Relaxed structures from a DFT study of interstitial H near the interface of HfO2/SiO2 on Si(110)

They can include metastable forms and reference structures, such as a clean host or a free molecule. Learned potentials proposed many of the starting structures, and made any amorphous part.

A periodic cell (H9Hf68O260Si244, net moment 1 μB), relaxed in HSE06:
581
Lattice="10.8885 11.549 0 -10.8885 11.549 0 -0.6497 0.8591 35.8661" pbc="T T T"
Si 2.4 5.852 0.182
Si 2.391 17.408 0.184
Si -2.867 5.992 0.319
Si 1.174 7.905 0.326
Si -4.171 7.971 0.269
Si 6.705 7.977 0.274
Si -8.354 9.862 0.262
Si 2.549 9.856 0.253
Si -2.983 10.038 0.329
Si 7.894 10.042 0.348
Si -2.875 17.551 0.29
Si 1.165 19.462 0.336
Si -4.126 15.508 0.354
Si 6.76 15.514 0.38
Si -4.387 11.928 0.524
Si 6.492 11.936 0.527
Si -2.779 13.595 0.511
Si 8.103 13.599 0.535
Si -8.302 13.685 0.48
Si 2.586 13.689 0.469
Si 1.106 15.494 0.548
Si 1.11 3.941 0.553
Si -9.662 11.777 0.57
Si 1.237 11.773 0.554
Si 3.926 5.961 2.089
Si 3.922 17.515 2.088
Si -5.583 7.907 2.188
Si 5.3 7.907 2.193
Si -7.001 9.799 2.228
Si 3.882 9.798 2.233
Si -1.55 5.981 2.301
Si -0.167 7.918 2.29
Si -1.558 9.855 2.263
Si -5.536 15.615 2.277
Si 5.342 15.617 2.289
Si -1.556 17.527 2.281
Si -0.176 19.467 2.296
Si -1.567 21.404 2.276
Si -1.453 2.099 2.433
Si -0.117 11.719 2.449
Si -5.706 11.753 2.402
Si 5.173 11.756 2.404
Si -1.449 13.644 2.416
Si -6.955 13.725 2.384
Si 3.923 13.727 2.383
Si -0.128 0.171 2.459
Si -0.195 4.056 2.458
Si -0.198 15.605 2.452
Si 2.589 5.986 4.117
Si 2.586 17.538 4.117
Si -2.886 5.997 4.225
Si -4.273 7.895 4.165
Si 1.188 7.891 4.213
Si 6.614 7.893 4.168
Si -8.322 9.794 4.202
Si -2.894 9.809 4.205
Si 2.564 9.794 4.205
Si 7.988 9.81 4.215
Si -4.249 11.734 4.242
Si 6.634 11.736 4.243
Si -4.229 15.619 4.228
Si 6.655 15.622 4.236
Si -2.885 17.545 4.213
Si 1.185 19.442 4.215
Si 1.207 4.088 4.313
Si -9.643 11.733 4.309
Si 1.244 11.734 4.307
Si -8.348 13.706 4.271
Si -2.905 13.667 4.254
Si 2.536 13.707 4.272
Si 7.978 13.67 4.266
Si 1.203 15.639 4.31
Si -1.531 5.987 6.147
Si 3.913 5.978 6.094
Si -5.612 7.892 6.098
Si 5.276 7.891 6.101
Si -6.956 9.814 6.128
Si -1.532 9.809 6.139
Si 3.933 9.814 6.13
Si -5.611 11.748 6.146
Si 5.275 11.749 6.148
Si -5.605 15.611 6.133
Si 5.28 15.612 6.139
Si -1.532 17.537 6.14
Si 3.911 17.529 6.094
Si -1.533 21.36 6.144
Si -1.525 2.129 6.181
Si -0.169 4.067 6.222
Si -0.152 7.893 6.15
Si -0.172 11.742 6.159
Si 10.717 11.742 6.162
Si -6.956 13.685 6.157
Si -1.524 13.679 6.175
Si 3.93 13.686 6.157
Si -0.17 15.617 6.22
Si -0.153 19.444 6.153
Si -2.905 5.984 8.046
Si -4.282 7.89 8.029
Si 6.607 7.89 8.03
Si -9.665 11.745 8.028
Si 1.223 11.745 8.026
Si -2.904 17.534 8.042
Si 1.207 4.051 8.14
Si 2.576 5.965 8.063
Si 1.227 7.904 8.058
Si -8.308 9.825 8.064
Si -2.917 9.809 8.057
Si 2.58 9.824 8.064
Si 7.971 9.81 8.062
Si -4.258 11.753 8.062
Si 6.629 11.754 8.064
Si -8.318 13.682 8.073
Si -2.891 13.68 8.102
Si 2.569 13.682 8.073
Si 7.996 13.68 8.107
Si -4.254 15.601 8.059
Si 1.206 15.601 8.138
Si 6.633 15.601 8.063
Si 2.575 17.516 8.064
Si 1.226 19.454 8.061
Si -1.477 5.999 9.904
Si -5.646 7.888 9.95
Si -0.194 11.73 9.863
Si -1.476 17.548 9.901
Si -0.194 23.279 9.865
Si -1.487 2.124 10.014
Si 3.911 5.933 10.027
Si -0.141 7.919 9.962
Si 5.243 7.887 9.951
Si -6.982 9.828 10.028
Si -1.539 9.817 9.966
Si 3.907 9.827 10.028
Si -5.625 11.754 9.972
Si 5.263 11.754 9.974
Si -6.999 13.687 10.02
Si -1.486 13.673 10.009
Si 3.889 13.687 10.02
Si -5.585 15.579 9.999
Si 5.302 15.578 10.002
Si 3.911 17.482 10.028
Si -0.14 19.469 9.966
Si -1.539 21.367 9.97
Si -0.165 4.073 10.069
Si -0.165 15.623 10.067
Si -9.77 11.732 11.749
Si 1.119 11.732 11.746
Si -2.806 6.001 11.791
Si -4.19 7.881 11.775
Si 6.699 7.88 11.776
Si -4.222 11.771 11.843
Si 6.664 11.77 11.847
Si -8.525 13.718 11.846
Si 2.364 13.718 11.846
Si -4.035 15.575 11.793
Si 6.852 15.573 11.796
Si -2.804 17.55 11.79
Si 1.239 7.867 11.869
Si -2.859 9.826 11.926
Si 8.029 9.826 11.929
Si 1.24 19.417 11.875
Si 2.54 5.94 11.98
Si -8.372 9.844 11.964
Si 2.515 9.843 11.962
Si -2.786 13.609 11.97
Si 8.101 13.607 11.975
Si 2.54 17.489 11.982
Si 1.025 4.069 12.122
Si 1.026 15.619 12.121
Si -5.518 15.654 13.516
Si 5.37 15.652 13.521
Si -5.737 11.986 13.593
Si 5.148 11.983 13.598
Si -7.053 13.895 13.587
Si 3.835 13.894 13.59
Si -5.511 8.009 13.674
Si 5.379 8.008 13.674
Si -6.794 9.926 13.737
Si 4.092 9.922 13.736
Si -0.139 11.713 13.691
Si -0.14 23.258 13.694
Si -1.614 5.992 13.792
Si 4.068 6.008 13.788
Si -0.085 7.78 13.772
Si -1.404 9.687 13.827
Si -1.612 17.542 13.793
Si 4.069 17.555 13.792
Si -0.084 19.33 13.78
Si -1.407 21.235 13.83
Si -1.674 1.895 14.104
Si -0.455 3.988 14.139
Si -1.674 13.447 14.1
Si -0.453 15.538 14.138
O -9.668 11.854 14.666
O 1.222 11.868 14.663
H -5.016 12.24 14.842
H 5.869 12.234 14.847
H -2.602 6.204 14.887
H -2.603 17.75 14.885
O -4.543 8.336 14.958
O 6.343 8.334 14.963
O -7.595 14.334 15.114
O 3.292 14.334 15.117
O 0.825 7.791 15.174
O -5.257 15.511 15.184
O 5.631 15.508 15.188
O 0.821 19.348 15.185
O 3.507 5.477 15.277
O -2.148 9.335 15.262
O 3.508 17.025 15.281
O -2.149 20.88 15.266
O -7.034 9.717 15.364
O 3.845 9.703 15.361
O -2.642 13.025 15.393
O 8.245 13.021 15.396
O 0.23 4.226 15.649
O 0.233 15.775 15.646
Si -6.78 15.585 15.83
Si 4.108 15.583 15.834
Si -3.621 9.234 15.926
Si 7.267 9.23 15.93
O -4.041 10.796 16.102
O 6.846 10.791 16.108
Si -9.646 11.53 16.235
Si 1.245 11.529 16.229
O 0.425 10.143 16.353
O 0.421 21.694 16.377
Si 0.913 8.615 16.55
Si -3.268 12.135 16.62
Si 7.619 12.131 16.624
Si 0.917 20.167 16.564
Si -7.451 9.911 16.889
Si 3.431 9.9 16.887
O -8.204 11.346 16.924
O 2.686 11.34 16.919
O -10.39 12.693 17.007
O 0.497 12.68 17.014
Si -0.149 4.495 17.185
O 2.404 8.67 17.175
Si -0.144 16.042 17.184
O 2.414 20.225 17.174
O -1.506 5.374 17.347
O -3.703 8.504 17.348
O -1.5 16.922 17.348
O 7.187 8.498 17.352
O -6.84 15.474 17.418
O 4.047 15.468 17.422
O -4.344 12.97 17.523
O 6.542 12.966 17.526
O -2.101 11.647 17.633
O 8.789 11.645 17.636
O -0.065 8.03 17.666
O -0.046 19.572 17.687
O -0.48 3.16 18.026
O 1.036 5.253 17.986
O -0.474 14.705 18.021
O 1.039 16.799 17.988
O -6.372 9.927 18.095
O 4.509 9.912 18.093
Si 0.474 1.928 18.392
Si 0.475 13.471 18.395
O -3.846 5.894 18.636
O -3.834 17.436 18.649
Si -2.258 5.756 18.701
Si -2.246 17.301 18.707
O -8.96 13.868 18.998
O 1.933 13.854 19
O -1.91 7.331 19.148
Si -4.364 13.357 19.104
Si 6.522 13.354 19.107
Hf -4.036 7.943 19.175
Si -0.412 8.004 19.219
O -1.903 18.876 19.157
Hf -4.026 19.489 19.182
Si -0.405 19.549 19.239
O -3.575 14.719 19.344
O 7.305 14.722 19.339
Hf -7.238 15.277 19.333
Hf 3.654 15.265 19.338
Hf -1.771 11.133 19.489
Hf 9.125 11.131 19.491
O -0.105 1.012 19.632
Si 1.236 5.546 19.588
O -0.11 12.563 19.638
Si 1.238 17.081 19.592
O -6.11 7.926 19.669
O 4.784 7.914 19.672
Si -6.657 9.501 19.655
Si 4.232 9.487 19.654
O -5.874 13.615 19.738
O 5.014 13.607 19.747
O 2.822 5.569 19.811
O 2.823 17.112 19.815
O -3.173 9.628 19.886
O 7.726 9.624 19.89
O 0.587 6.993 19.97
O -0.515 9.439 19.958
O -3.621 12.168 19.97
O 7.272 12.167 19.967
O 0.581 18.521 19.99
O -0.507 20.988 19.97
O -1.907 4.996 20.086
O -8.148 9.815 20.13
O 2.744 9.799 20.14
O -1.888 16.533 20.085
O 0.557 4.389 20.478
O 0.573 15.905 20.469
O -5.871 16.34 20.498
O 5.012 16.342 20.495
Hf -3.903 4.558 20.72
O -5.647 10.147 20.736
O 5.247 10.139 20.723
Hf -3.891 16.108 20.723
O -4.193 6.73 21.009
O -4.182 18.278 21.019
Hf -9.275 13.009 21.058
Hf 1.614 13.009 21.061
O -7.894 14.504 21.115
O 3.001 14.494 21.121
Hf 4.504 6.651 21.426
Hf 4.489 18.202 21.419
O -1.848 11.282 21.527
O 9.041 11.295 21.529
Hf -3.967 10.771 21.612
Hf 6.921 10.772 21.605
O -7.71 12.037 21.79
O 3.172 12.03 21.799
Hf -0.803 4.702 21.928
Hf -6.295 13.662 21.949
Hf -0.79 16.181 21.923
O 3.107 7.971 22.041
O -10.164 11.205 21.981
O 0.725 11.198 21.983
Hf 4.589 13.652 21.977
O 3.084 19.52 22.016
O -1.347 7.426 22.095
Hf -8.405 10.002 22.139
Hf 2.489 9.997 22.147
O -4.5 14.626 22.066
O 6.383 14.617 22.058
O -1.341 19.026 22.117
Hf -0.894 9.419 22.223
Hf -0.892 21.001 22.246
O -2.834 5.037 22.522
O -2.798 16.584 22.504
O -3.082 9.208 22.595
O -5.219 12.041 22.627
O 5.651 12.006 22.63
O -3.097 20.775 22.62
O -1.439 2.919 22.709
O -1.455 14.409 22.702
O 1.012 2.161 22.806
O 3.413 5.578 22.791
Hf -3.164 7.125 22.815
O 1.007 13.712 22.811
O 3.397 17.132 22.786
Hf -3.142 18.669 22.821
O 0.95 8.772 22.933
O 0.951 20.341 22.95
O 0.532 5.557 22.995
O 0.509 17.098 22.979
O -5.286 7.402 23.103
O 5.616 7.388 23.114
Hf -0.745 12.416 23.225
Hf 10.127 12.451 23.228
Hf 1.776 18.528 23.443
Hf 1.794 6.976 23.461
O -7.104 14.427 23.712
O 3.754 14.448 23.714
Hf 7.57 14.471 23.749
O -7.113 10.023 23.756
O 3.777 10.013 23.773
O 8.216 12.545 23.845
Hf -3.319 14.428 23.762
O -1.079 10.483 23.882
O -2.661 12.489 23.87
O -1.085 22.072 23.902
O -4.892 16.203 24.456
O 5.977 16.231 24.457
Hf -6.854 16.374 24.519
Hf 4.013 16.403 24.529
Hf -6.011 8.503 24.631
Hf 4.88 8.483 24.629
O -4.615 10.137 24.591
O 6.266 10.12 24.638
Hf -5.952 11.685 24.555
Hf 4.956 11.678 24.578
Hf -8.99 13.853 24.717
Hf 1.908 13.854 24.727
O -2.549 6.721 24.755
O 6.05 13.415 24.813
O -2.557 18.208 24.756
O 3.328 18.66 24.824
O 3.34 7.091 24.852
O -4.797 13.391 24.884
O -10.714 12.741 25.002
O 0.198 12.695 25.001
O 2.108 4.281 25.249
O -7.791 12.331 25.229
O 3.122 12.337 25.252
O 2.098 15.831 25.269
O 0.696 6.811 25.373
Hf -2.621 10.545 25.375
Hf 8.256 10.518 25.399
O 0.693 18.348 25.356
O -2.892 15.062 25.623
O -2.942 3.522 25.651
Hf -3.738 5.453 26.015
O -5.024 7.085 25.994
O -1.212 9.209 25.985
Hf -3.738 16.943 26.03
O -5.011 18.613 26.002
O -1.263 20.696 25.952
Hf -1.087 7.336 26.127
Hf -1.1 18.834 26.11
O 8.889 12.009 26.445
O -2.01 12.038 26.458
O 3.939 5.373 26.646
O -6.368 9.234 26.585
O 4.503 9.207 26.599
O -5.727 11.746 26.596
O 5.219 11.793 26.639
Hf 6.44 13.901 26.748
O 3.901 16.979 26.657
Hf 1.78 5.665 26.789
Hf -4.36 13.786 26.811
Hf 1.77 17.244 26.8
O -9.281 13.612 26.869
O 1.596 13.603 26.879
O -3.536 9.881 27.044
Hf -11.002 12.082 27.031
Hf -0.106 12.072 27.037
O 7.346 9.877 27.089
O 4.411 14.118 27.232
O -2.301 6.137 27.33
O -9.188 10.83 27.347
O -6.414 14.037 27.283
O -2.309 17.664 27.337
O 1.73 10.837 27.369
Hf -7.665 12.33 27.399
Hf 3.244 12.355 27.412
O -4.59 15.714 27.449
O 6.239 15.829 27.414
Hf 4.472 7.317 27.459
Hf -6.421 7.378 27.463
O 0.161 4.703 27.569
O 2.451 7.515 27.614
O 0.154 16.248 27.57
O 2.444 19.106 27.609
H -2.308 14.17 27.827
Hf 5.695 10.204 27.924
Hf -5.149 10.283 27.931
O -0.147 7.45 28.002
O -0.139 18.978 27.982
Hf 1.129 9.036 28.277
Hf 1.108 20.593 28.274
O -0.438 1.781 28.45
O -0.455 13.353 28.437
Hf -6.465 15.708 28.415
Hf 4.412 15.768 28.425
O 2.481 4.535 28.453
O -0.488 10.48 28.496
O -4.178 12.666 28.481
O 6.843 13.155 28.499
O 2.464 16.112 28.471
O -0.513 22.013 28.472
Hf 1.04 3.049 28.686
Hf 1.047 14.612 28.683
O 5.329 8.492 28.941
O -5.544 8.551 28.925
Hf -1.116 5.671 28.982
O -6.695 11.396 29.016
O 4.277 11.444 29.021
Hf -1.112 17.233 28.988
O -5.929 17.586 29.009
O 4.922 17.646 29.031
O -8.298 13.368 29.268
O 2.614 13.383 29.267
O -2.624 4.601 29.718
O 8.029 11.269 29.692
O -2.631 16.171 29.72
Si -1.38 22.191 29.839
Si -1.27 10.626 29.918
O -2.789 11.156 29.9
Si -3.629 12.533 30.003
Si 7.313 12.696 29.961
O 0.202 4.322 30.132
O 1.795 8.962 30.067
O 0.19 15.881 30.131
O 1.736 20.51 30.08
O -6.203 14.797 30.312
O 4.672 14.871 30.324
O -1.637 20.716 30.346
O -1.366 9.145 30.464
O -2.668 13.716 30.494
Hf 5.373 7.203 30.629
Hf -5.489 7.274 30.615
Hf -6.833 12.652 30.58
Hf 4.097 12.708 30.588
O 8.348 13.725 30.621
O -1.168 6.689 30.675
O -1.155 18.285 30.666
O -3.617 7.695 30.921
O -0.347 11.541 30.866
O -4.914 12.362 30.949
O 6.02 12.478 30.894
O -0.481 23.049 30.863
Si -2.747 15.246 31.025
O -3.659 19.113 31.032
Si -2.704 3.725 31.063
Si -2.051 7.908 31.221
Si -2.099 19.458 31.217
O -6.894 8.397 31.369
O 4.012 8.364 31.401
Si 2.421 8.487 31.498
Si 2.403 20.029 31.491
O 0.432 2.305 31.673
Si 0.06 3.888 31.706
O 0.479 13.878 31.678
Si 0.043 15.442 31.701
Si -5.704 15.564 31.706
Si 5.214 15.621 31.714
O -6.053 17.112 31.677
O 4.92 17.181 31.696
O 1.789 7.057 31.919
O -4.108 15.414 31.866
O 6.804 15.426 31.873
O 1.804 18.582 31.906
O -1.492 4.069 32.104
O -7.643 11.775 32.128
O 3.313 11.8 32.141
Si -11.126 12.44 32.137
O -1.524 15.543 32.068
Si -0.162 12.463 32.16
O 1.109 4.664 32.655
O 2.023 9.53 32.651
O 1.06 16.228 32.671
O 1.999 21.039 32.672
O -1.959 8.265 32.795
O -6.473 14.653 32.825
O 4.432 14.707 32.828
O -1.909 19.894 32.763
O -1.578 12.658 32.917
O 9.269 12.66 32.94
Si -8.636 11.009 33.146
O -10.067 11.743 33.118
Si 1.291 6.197 33.181
Si 2.315 11.032 33.154
O 0.896 11.797 33.161
Si 1.275 17.761 33.181
O -0.176 6.612 33.681
O -0.185 18.202 33.675
Si -1.314 7.648 34.114
Si -1.319 19.248 34.096
O 2.274 6.41 34.474
Si -1.924 12.7 34.492
Si 8.959 12.705 34.516
Si -6.536 14.612 34.453
Si 4.362 14.639 34.454
O 2.26 17.968 34.474
O -8.162 10.931 34.706
O 2.777 10.917 34.715
O -2.444 6.848 34.941
H -5.719 8.788 34.943
H 5.156 8.804 34.949
O -2.715 11.335 34.884
O 8.174 11.338 34.914
O -2.743 14.039 34.912
O 8.146 14.045 34.942
O -8.074 14.622 34.943
O 2.82 14.639 34.936
O -2.476 18.449 34.891
O -0.634 8.818 35.004
O -5.854 13.245 35.008
O 5.041 13.268 35.005
O -5.77 15.958 34.956
O 5.121 15.981 34.973
O -0.644 20.394 35.017
O -0.51 1.258 35.239
O -0.518 12.801 35.239
H -0.485 4.62 35.283
H -0.49 16.184 35.278
